Relaxed structures from a DFT study of (2,4-dimethylpentadienyl)(ethylcyclopentadienyl)ruthenium adsorbed on Ru(0001), with a quarter layer of O in hcp hollows (2×2)

They can include metastable forms and reference structures, such as a clean host or a free molecule. Learned potentials proposed many of the starting structures, and made any amorphous part.

A slab (C14H20O4Ru65), relaxed in r2SCAN+rVV10 with the first 32 atoms held:
103
Lattice="10.788 0 0 -5.394 9.3427 0 0 0 31" pbc="T T F"
Ru 0 1.557 5
Ru 2.697 1.557 5
Ru 5.394 1.557 5
Ru 8.091 1.557 5
Ru -1.349 3.893 5
Ru 1.349 3.893 5
Ru 4.045 3.893 5
Ru 6.743 3.893 5
Ru -2.697 6.229 5
Ru 0 6.229 5
Ru 2.697 6.229 5
Ru 5.394 6.229 5
Ru -4.045 8.564 5
Ru -1.349 8.564 5
Ru 1.349 8.564 5
Ru 4.045 8.564 5
Ru 1.349 0.779 7.126
Ru 4.045 0.779 7.126
Ru 6.743 0.779 7.126
Ru 9.44 0.779 7.126
Ru 0 3.114 7.126
Ru 2.697 3.114 7.126
Ru 5.394 3.114 7.126
Ru 8.091 3.114 7.126
Ru -1.349 5.45 7.126
Ru 1.349 5.45 7.126
Ru 4.045 5.45 7.126
Ru 6.743 5.45 7.126
Ru -2.697 7.786 7.126
Ru 0 7.786 7.126
Ru 2.697 7.786 7.126
Ru 5.394 7.786 7.126
Ru 0.008 1.554 9.214
Ru 5.399 1.555 9.215
Ru -2.69 6.223 9.219
Ru 2.703 6.223 9.213
Ru 2.701 1.527 9.268
Ru 8.095 1.54 9.275
Ru -1.329 3.901 9.272
Ru 1.33 3.909 9.257
Ru 4.072 3.904 9.27
Ru 6.726 3.902 9.277
Ru 0.006 6.202 9.266
Ru 5.398 6.2 9.273
Ru -4.019 8.576 9.269
Ru -1.373 8.578 9.265
Ru 1.376 8.572 9.268
Ru 4.022 8.577 9.267
Ru 6.821 0.713 11.346
Ru 2.695 3.114 11.262
Ru 8.089 3.119 11.347
Ru 0.02 3.189 11.336
Ru 0 7.785 11.264
Ru 5.394 7.786 11.267
Ru 1.43 0.731 11.367
Ru 3.965 0.732 11.361
Ru 9.371 0.724 11.351
Ru 5.381 3.197 11.356
Ru -1.261 5.416 11.358
Ru 1.278 5.407 11.354
Ru 4.127 5.402 11.364
Ru 6.658 5.417 11.359
Ru -2.7 7.879 11.36
Ru 2.698 7.869 11.361
O 5.397 1.537 12.496
O 0.001 1.55 12.513
O -2.695 6.239 12.49
O 2.702 6.225 12.513
H -0.589 4.279 13.53
H 9.074 2.83 13.588
C 7.968 2.921 13.646
H 7.45 1.966 13.656
H 5.305 4.22 14.138
H 3.819 9.297 14.254
H 1.814 7.87 14.514
C 7.364 3.851 14.572
C -0.437 4.432 14.601
H 6.753 0.2 14.827
H 5.61 2.62 14.792
C 5.902 3.667 14.875
H 0.613 4.545 14.86
C -2.772 4.923 15.241
C 1.965 8.71 15.195
C 3.441 9.071 15.259
C -1.376 5.177 15.353
H 4.016 8.196 15.589
H 0.545 1.196 15.713
Ru -1.695 3.04 15.67
H 5.651 4.043 15.867
H 7.384 5.479 15.929
H -0.837 7.156 15.913
C 9.17 0.863 16.177
H 1.584 8.422 16.178
C -0.326 1.474 16.289
C -0.92 6.171 16.383
H 0.069 5.909 16.761
C 8.299 1.517 17.097
H 7.251 1.297 17.232
H -1.614 6.25 17.221
C -0.401 2.498 17.289
H 0.413 3.125 17.619
C 9.038 2.536 17.774
H 8.659 3.191 18.544

A slab (C14H20O4Ru65), relaxed in r2SCAN+rVV10 with the first 32 atoms held:
103
Lattice="10.788 0 0 -5.394 9.3427 0 0 0 31" pbc="T T F"
Ru 0 1.557 5
Ru 2.697 1.557 5
Ru 5.394 1.557 5
Ru 8.091 1.557 5
Ru -1.349 3.893 5
Ru 1.349 3.893 5
Ru 4.045 3.893 5
Ru 6.743 3.893 5
Ru -2.697 6.229 5
Ru 0 6.229 5
Ru 2.697 6.229 5
Ru 5.394 6.229 5
Ru -4.045 8.564 5
Ru -1.349 8.564 5
Ru 1.349 8.564 5
Ru 4.045 8.564 5
Ru 1.349 0.779 7.126
Ru 4.045 0.779 7.126
Ru 6.743 0.779 7.126
Ru 9.44 0.779 7.126
Ru 0 3.114 7.126
Ru 2.697 3.114 7.126
Ru 5.394 3.114 7.126
Ru 8.091 3.114 7.126
Ru -1.349 5.45 7.126
Ru 1.349 5.45 7.126
Ru 4.045 5.45 7.126
Ru 6.743 5.45 7.126
Ru -2.697 7.786 7.126
Ru 0 7.786 7.126
Ru 2.697 7.786 7.126
Ru 5.394 7.786 7.126
Ru 0.007 1.553 9.219
Ru 5.4 1.552 9.213
Ru -2.689 6.225 9.213
Ru 2.704 6.225 9.215
Ru 2.701 1.53 9.275
Ru 8.096 1.529 9.274
Ru -1.321 3.905 9.27
Ru 1.323 3.908 9.268
Ru 4.074 3.902 9.272
Ru 6.718 3.905 9.268
Ru 0.004 6.199 9.269
Ru 5.399 6.199 9.269
Ru -4.022 8.576 9.271
Ru -1.37 8.581 9.265
Ru 1.374 8.577 9.269
Ru 4.026 8.579 9.269
Ru 2.698 3.116 11.268
Ru 8.09 3.116 11.269
Ru 0 7.785 11.264
Ru 5.396 7.787 11.311
Ru -2.681 7.87 11.343
Ru 2.684 7.87 11.346
Ru 1.441 0.741 11.364
Ru 3.972 0.734 11.364
Ru 6.825 0.728 11.362
Ru 9.355 0.745 11.36
Ru -0.002 3.209 11.362
Ru 5.396 3.197 11.366
Ru -1.265 5.404 11.365
Ru 1.269 5.406 11.362
Ru 4.121 5.385 11.355
Ru 6.676 5.388 11.353
O 0.002 1.567 12.485
O 5.402 1.553 12.506
O -2.696 6.229 12.501
O 2.701 6.218 12.494
H 5.544 6.931 13.15
C 5.424 7.912 13.682
H 3.208 7.951 14.106
H -3.228 8.472 14.143
C 4.202 8.297 14.348
H 7.874 1.524 14.447
H 3.859 4.416 14.402
C -4.28 8.575 14.368
H -2.594 5.202 14.788
H 9.216 2.52 15.009
H 6.037 4.427 15.156
H 2.599 5.389 15.168
C 8.399 1.875 15.341
C 0.543 0.059 15.371
C 3.441 4.725 15.364
C 4.524 9.247 15.364
H -1.922 6.54 15.73
C -2.488 5.609 15.795
Ru 5.472 7.24 15.772
H 7.701 2.473 15.931
H 3.051 3.833 15.866
H 1.091 0.7 16.047
C 5.844 5.105 15.986
C 8.93 0.692 16.158
C 4.466 5.394 16.24
H -1.896 4.908 16.392
H 8.098 0.047 16.454
C 6.97 5.844 16.46
H 9.402 1.047 17.078
H 3.042 6.701 17.128
C 4.082 6.39 17.191
C 6.809 6.883 17.428
H -3.121 7.541 17.539
H 4.471 6.396 18.199
H 6.276 6.717 18.354

A slab (C14H20O4Ru65), relaxed in r2SCAN+rVV10 with the first 32 atoms held:
103
Lattice="10.788 0 0 -5.394 9.3427 0 0 0 31" pbc="T T F"
Ru 0 1.557 5
Ru 2.697 1.557 5
Ru 5.394 1.557 5
Ru 8.091 1.557 5
Ru -1.349 3.893 5
Ru 1.349 3.893 5
Ru 4.045 3.893 5
Ru 6.743 3.893 5
Ru -2.697 6.229 5
Ru 0 6.229 5
Ru 2.697 6.229 5
Ru 5.394 6.229 5
Ru -4.045 8.564 5
Ru -1.349 8.564 5
Ru 1.349 8.564 5
Ru 4.045 8.564 5
Ru 1.349 0.779 7.126
Ru 4.045 0.779 7.126
Ru 6.743 0.779 7.126
Ru 9.44 0.779 7.126
Ru 0 3.114 7.126
Ru 2.697 3.114 7.126
Ru 5.394 3.114 7.126
Ru 8.091 3.114 7.126
Ru -1.349 5.45 7.126
Ru 1.349 5.45 7.126
Ru 4.045 5.45 7.126
Ru 6.743 5.45 7.126
Ru -2.697 7.786 7.126
Ru 0 7.786 7.126
Ru 2.697 7.786 7.126
Ru 5.394 7.786 7.126
Ru 0.006 1.553 9.215
Ru 5.403 1.554 9.214
Ru -2.69 6.223 9.213
Ru 2.703 6.223 9.217
Ru 2.703 1.54 9.274
Ru 8.096 1.526 9.267
Ru -1.328 3.906 9.262
Ru 1.334 3.906 9.272
Ru 4.064 3.9 9.279
Ru 6.719 3.907 9.267
Ru 0.005 6.201 9.268
Ru 5.399 6.2 9.274
Ru -4.018 8.572 9.27
Ru -1.373 8.575 9.266
Ru 1.377 8.575 9.269
Ru 4.022 8.577 9.266
Ru 1.43 0.715 11.346
Ru 3.979 0.717 11.345
Ru 2.693 3.119 11.345
Ru 8.09 3.114 11.262
Ru -0.017 3.198 11.337
Ru 0.002 7.785 11.265
Ru 5.394 7.786 11.269
Ru 6.831 0.727 11.362
Ru 9.362 0.732 11.358
Ru 5.408 3.199 11.353
Ru -1.267 5.404 11.357
Ru 1.271 5.421 11.358
Ru 4.136 5.412 11.363
Ru 6.669 5.407 11.363
Ru -2.696 7.869 11.365
Ru 2.698 7.874 11.364
O 0.008 1.549 12.483
O 5.408 1.546 12.499
O -2.69 6.223 12.51
O 2.709 6.232 12.505
H 3.53 2.093 13.606
H 1.75 2.609 13.559
H 0.371 3.832 13.62
C 2.815 2.909 13.655
H -4.747 9.014 14.082
H 5.122 4.734 14.177
C 3.213 3.894 14.63
H 5.199 3.072 14.737
C 0.184 3.8 14.694
H 9.984 0.347 14.778
H -0.863 3.643 14.94
C 4.687 4.023 14.892
H 4.513 7.219 14.851
C 5.498 9.134 15.026
H 3.028 0.012 15.4
C 2.354 4.724 15.402
C 0.938 4.647 15.541
C 5.139 7.751 15.573
Ru 1.72 2.612 15.651
H 6.036 7.154 15.748
H 4.889 4.391 15.899
C 0.942 0.596 15.964
C 2.378 0.556 16.073
H 2.865 5.338 16.139
H -0.071 6.36 16.309
H 4.589 7.826 16.515
C 0.289 5.392 16.673
C 0.489 1.469 17.01
H -0.578 4.844 17.045
C 2.793 1.365 17.162
H -0.544 1.72 17.206
H 3.812 1.541 17.471
H 0.978 5.571 17.5
C 1.625 1.956 17.732
H 1.6 2.629 18.576

The free adsorbate (C14H20Ru), relaxed in r2SCAN+rVV10:
35
C14H20Ru
Ru 0.474 0.29 0.075
C 1.843 -1.301 0.665
C 0.541 -1.884 0.606
C 0.152 -3.037 -0.268
C -1.348 -3.27 -0.371
C -0.275 -1.219 1.568
C 0.514 -0.231 2.228
C 1.828 -0.28 1.674
H 2.695 -1.609 0.078
H 0.58 -2.885 -1.262
H 0.63 -3.94 0.132
H -1.856 -2.383 -0.751
H -1.78 -3.512 0.601
H -1.566 -4.099 -1.046
H -1.317 -1.425 1.759
H 0.179 0.422 3.018
H 2.669 0.328 1.974
C -0.433 0.171 -1.889
C -1.217 1.026 -1.054
C -2.664 0.719 -0.774
C -0.629 2.123 -0.356
C 0.768 2.395 -0.243
C 1.214 3.361 0.822
C 1.723 1.666 -1.016
H -0.924 -0.754 -2.184
H 0.208 0.569 -2.662
H -2.854 -0.352 -0.852
H -3.301 1.214 -1.514
H -2.972 1.053 0.218
H -1.277 2.651 0.339
H 0.502 3.422 1.646
H 1.331 4.362 0.396
H 2.184 3.065 1.222
H 1.625 1.569 -2.088
H 2.754 1.775 -0.689

A slab (C14H20O4Ru65), relaxed in rev-vdW-DF2 with the first 32 atoms held:
103
Lattice="10.8452 0 0 -5.4226 9.3922 0 0 0 31.1643" pbc="T T F"
Ru 0 1.565 5.027
Ru 2.711 1.565 5.027
Ru 5.423 1.565 5.027
Ru 8.134 1.565 5.027
Ru -1.356 3.914 5.027
Ru 1.356 3.914 5.027
Ru 4.066 3.914 5.027
Ru 6.779 3.914 5.027
Ru -2.711 6.262 5.027
Ru 0 6.262 5.027
Ru 2.711 6.262 5.027
Ru 5.423 6.262 5.027
Ru -4.066 8.609 5.027
Ru -1.356 8.609 5.027
Ru 1.356 8.609 5.027
Ru 4.066 8.609 5.027
Ru 1.356 0.783 7.164
Ru 4.066 0.783 7.164
Ru 6.779 0.783 7.164
Ru 9.49 0.783 7.164
Ru 0 3.131 7.164
Ru 2.711 3.131 7.164
Ru 5.423 3.131 7.164
Ru 8.134 3.131 7.164
Ru -1.356 5.479 7.164
Ru 1.356 5.479 7.164
Ru 4.066 5.479 7.164
Ru 6.779 5.479 7.164
Ru -2.711 7.827 7.164
Ru 0 7.827 7.164
Ru 2.711 7.827 7.164
Ru 5.423 7.827 7.164
Ru 2.715 1.537 9.315
Ru 0.008 1.562 9.264
Ru 5.427 1.563 9.265
Ru 8.138 1.55 9.323
Ru -1.339 3.921 9.32
Ru 1.338 3.928 9.305
Ru 4.091 3.924 9.317
Ru 6.764 3.922 9.325
Ru 0.005 6.237 9.313
Ru 5.426 6.235 9.319
Ru -2.705 6.256 9.268
Ru 2.717 6.257 9.264
Ru -4.043 8.621 9.316
Ru -1.378 8.623 9.312
Ru 1.381 8.618 9.314
Ru 4.045 8.622 9.314
Ru 2.71 3.13 11.325
Ru 0 7.826 11.325
Ru 5.423 7.828 11.329
Ru 1.436 0.735 11.426
Ru 3.989 0.738 11.42
Ru 6.854 0.718 11.405
Ru 9.423 0.729 11.41
Ru 8.133 3.136 11.414
Ru 0.019 3.203 11.396
Ru 5.408 3.211 11.413
Ru -1.269 5.446 11.417
Ru 1.286 5.438 11.413
Ru 4.147 5.432 11.423
Ru 6.696 5.448 11.418
Ru -2.714 7.917 11.42
Ru 2.711 7.908 11.419
O 5.426 1.547 12.563
O 0.001 1.557 12.579
O -2.708 6.271 12.559
O 2.715 6.259 12.578
H 9.127 2.852 13.64
H -0.55 4.265 13.631
H 7.49 1.976 13.735
C 8.019 2.933 13.742
H 5.363 4.294 14.207
H 3.803 9.307 14.369
H 1.764 7.911 14.617
C 7.42 3.88 14.659
C -0.414 4.403 14.714
H 6.749 0.213 14.912
H 5.631 2.676 14.871
C 5.949 3.725 14.953
H 0.642 4.489 14.993
C -2.754 4.945 15.332
C 1.92 8.761 15.298
C 3.405 9.101 15.38
C -1.349 5.172 15.46
H 3.965 8.215 15.733
H 0.509 1.151 15.837
Ru -1.716 3.036 15.776
H 5.696 4.109 15.951
H 7.46 5.522 16.015
H -0.791 7.157 16.023
C 9.171 0.852 16.29
H 1.517 8.485 16.285
C -0.369 1.448 16.409
C -0.885 6.164 16.495
H 0.107 5.892 16.881
C 8.303 1.524 17.207
H 7.244 1.317 17.341
H -1.586 6.25 17.337
C -0.435 2.478 17.409
H 0.394 3.096 17.747
C 9.054 2.537 17.889
H 8.678 3.2 18.665

A slab (C14H20O4Ru65), relaxed in vdW-DF2 with the first 32 atoms held:
103
Lattice="11.1785 0 0 -5.5893 9.6809 0 0 0 32.1222" pbc="T T F"
Ru 0 1.613 5.181
Ru 2.795 1.613 5.181
Ru 5.589 1.613 5.181
Ru 8.384 1.613 5.181
Ru -1.398 4.034 5.181
Ru 1.398 4.034 5.181
Ru 4.191 4.034 5.181
Ru 6.987 4.034 5.181
Ru -2.795 6.455 5.181
Ru 0 6.455 5.181
Ru 2.795 6.455 5.181
Ru 5.589 6.455 5.181
Ru -4.191 8.874 5.181
Ru -1.398 8.874 5.181
Ru 1.398 8.874 5.181
Ru 4.191 8.874 5.181
Ru 1.398 0.807 7.384
Ru 4.191 0.807 7.384
Ru 6.987 0.807 7.384
Ru 9.782 0.807 7.384
Ru 0 3.227 7.384
Ru 2.795 3.227 7.384
Ru 5.589 3.227 7.384
Ru 8.384 3.227 7.384
Ru -1.398 5.647 7.384
Ru 1.398 5.647 7.384
Ru 4.191 5.647 7.384
Ru 6.987 5.647 7.384
Ru -2.795 8.068 7.384
Ru 0 8.068 7.384
Ru 2.795 8.068 7.384
Ru 5.589 8.068 7.384
Ru 0.007 1.61 9.543
Ru 5.594 1.611 9.542
Ru -2.789 6.45 9.545
Ru 2.8 6.449 9.543
Ru 2.798 1.579 9.608
Ru 8.388 1.583 9.609
Ru -1.369 4.046 9.611
Ru 4.222 4.048 9.608
Ru 1.37 4.051 9.6
Ru 6.958 4.051 9.607
Ru 0.005 6.421 9.606
Ru 5.593 6.42 9.611
Ru -4.161 8.887 9.609
Ru -1.427 8.89 9.604
Ru 1.428 8.886 9.605
Ru 4.163 8.891 9.604
Ru 2.793 3.227 11.667
Ru 8.379 3.23 11.695
Ru -0.001 8.068 11.666
Ru 5.588 8.068 11.67
Ru 1.493 0.749 11.784
Ru 7.077 0.738 11.764
Ru 9.696 0.745 11.77
Ru 4.101 0.755 11.78
Ru 0.014 3.323 11.764
Ru 5.577 3.326 11.771
Ru -1.294 5.602 11.775
Ru 1.312 5.599 11.777
Ru 4.286 5.592 11.784
Ru 6.891 5.603 11.776
Ru -2.797 8.17 11.781
Ru 2.794 8.165 11.777
O 0 1.606 12.91
O 5.597 1.603 12.909
O -2.788 6.449 12.906
O 2.8 6.453 12.921
H 8.985 3.185 13.92
H 7.605 2.087 14.414
H -0.694 4.157 14.396
C 8.189 2.969 14.638
H 5.487 4.424 15.016
H 3.951 9.541 15.141
H 1.892 8.147 15.165
H 7.022 0.149 15.446
C 7.548 3.967 15.441
C -0.574 4.362 15.451
H 5.731 2.803 15.654
C 6.061 3.839 15.746
H 0.47 4.423 15.748
C 1.98 8.981 15.865
C 8.269 5.027 16.08
C 3.467 9.318 16.097
C -1.488 5.192 16.171
H 3.972 8.423 16.485
Ru 9.234 3.032 16.597
H 5.815 4.206 16.745
H 7.68 5.665 16.732
H -0.795 7.169 16.653
H 0.334 1.127 16.751
H 1.489 8.689 16.798
C 9.324 0.772 17.066
C -0.959 6.215 17.167
C -0.571 1.377 17.285
H 0.002 5.896 17.576
C 8.405 1.382 17.99
H -1.652 6.386 17.993
H 7.356 1.148 18.078
C -0.695 2.343 18.347
C 9.117 2.343 18.781
H 0.105 2.939 18.758
H 8.702 2.941 19.577
